Relaxed crystal structures

Bi2CoFeO6 (P4mm), relaxed in r2SCAN+U:
{"group": "P4mm", "cell": {"a": 5.263, "c": 4.768}, "sites": [["Bi", "2c", 0.5, 0, 0], ["Co", "1a", 0, 0, 0.5672], ["Fe", "1b", 0.5, 0.5, 0.5756], ["O", "1a", 0, 0, 0.2001], ["O", "1b", 0.5, 0.5, 0.1926], ["O", "4d", 0.2485, 0.2485, 0.7226]]}

Cs2CoFeO6 (P21/m), relaxed in r2SCAN+U:
{"group": "P2_1/m", "cell": {"a": 5.364, "b": 5.577, "c": 12.68, "beta": 91.29}, "sites": [["Cs", "2e", 0.8994, 0.25, 0.3992], ["Cs", "2e", 0.906, 0.75, 0.1031], ["Fe", "2e", 0.4456, 0.25, 0.1686], ["Co", "2e", 0.4335, 0.75, 0.3342], ["O", "2e", 0.1463, 0.25, 0.1475], ["O", "2e", 0.5969, 0.25, 0.0592], ["O", "2e", 0.1321, 0.75, 0.3512], ["O", "2e", 0.6021, 0.75, 0.4436], ["O", "4f", 0.5245, 0.0027, 0.2401]]}

Bi2NiFeO6 (P4mm), relaxed in r2SCAN+U:
{"group": "P4mm", "cell": {"a": 5.243, "c": 4.568}, "sites": [["Bi", "2c", 0.5, 0, 0], ["Ni", "1a", 0, 0, 0.5625], ["Fe", "1b", 0.5, 0.5, 0.5764], ["O", "1a", 0, 0, 0.1386], ["O", "1b", 0.5, 0.5, 0.1693], ["O", "4d", 0.2562, 0.2562, 0.6905]]}

Bi2ZnFeO6 (Pm), relaxed in r2SCAN+U:
{"group": "Pm", "cell": {"a": 5.311, "b": 5.259, "c": 4.743, "beta": 87.2}, "sites": [["Bi", "1a", 0.5, 0, 0], ["Bi", "1b", 0.0084, 0.5, 0.0032], ["Zn", "1a", 0.0571, 0, 0.5447], ["Fe", "1b", 0.5672, 0.5, 0.5876], ["O", "1a", 0.093, 0, 0.1415], ["O", "1b", 0.6012, 0.5, 0.1914], ["O", "2c", 0.3255, 0.2542, 0.692], ["O", "2c", 0.8094, 0.2612, 0.6991]]}

Bi2CoFeO6 (Pmc21), relaxed in r2SCAN+U:
{"group": "Pmc2_1", "cell": {"a": 5.282, "b": 5.289, "c": 9.542}, "sites": [["Bi", "2a", 0, 0.0261, 0], ["Bi", "2b", 0.5, 0.4596, 0.4953], ["Co", "2a", 0, 0.4893, 0.7138], ["Fe", "2b", 0.5, 0.0196, 0.2087], ["O", "2a", 0, 0.4883, 0.8974], ["O", "2b", 0.5, 0.0406, 0.4008], ["O", "4c", 0.247, 0.2624, 0.1366], ["O", "4c", 0.2495, 0.2389, 0.6383]]}

Ba2CoFeO6 (P4mm), relaxed in r2SCAN+U:
{"group": "P4mm", "cell": {"a": 5.62, "c": 3.929}, "sites": [["Ba", "2c", 0.5, 0, 0], ["Co", "1a", 0, 0, 0.4737], ["Fe", "1b", 0.5, 0.5, 0.5026], ["O", "1a", 0, 0, 0.0147], ["O", "1b", 0.5, 0.5, 0.0028], ["O", "4d", 0.2558, 0.2558, 0.5044]]}

Bi2CoFeO6 (Cm), relaxed in r2SCAN+U:
{"group": "Cm", "cell": {"a": 5.287, "b": 5.281, "c": 9.548, "beta": 92.21}, "sites": [["Bi", "2a", 0, 0, 0], ["Bi", "2a", 0.0043, 0, 0.4932], ["Co", "2a", 0.4689, 0, 0.2814], ["Fe", "2a", 0.4668, 0, 0.7839], ["O", "2a", 0.4458, 0, 0.0962], ["O", "2a", 0.4427, 0, 0.5935], ["O", "4b", 0.2213, 0.2493, 0.3535], ["O", "4b", 0.218, 0.2486, 0.8596]]}

Bi2CoFeO6 (P4mm), relaxed in r2SCANh:
{"group": "P4mm", "cell": {"a": 5.247, "c": 4.747}, "sites": [["Bi", "2c", 0.5, 0, 0], ["Co", "1a", 0, 0, 0.5686], ["Fe", "1b", 0.5, 0.5, 0.5765], ["O", "1a", 0, 0, 0.2026], ["O", "1b", 0.5, 0.5, 0.1951], ["O", "4d", 0.2485, 0.2485, 0.7238]]}

Bi2CoFeO6 (P4mm), relaxed in PBEsol:
{"group": "P4mm", "cell": {"a": 5.194, "c": 4.715}, "sites": [["Bi", "2c", 0.5, 0, 0], ["Co", "1a", 0, 0, 0.5594], ["Fe", "1b", 0.5, 0.5, 0.5716], ["O", "1a", 0, 0, 0.1829], ["O", "1b", 0.5, 0.5, 0.1828], ["O", "4d", 0.2492, 0.2492, 0.7062]]}
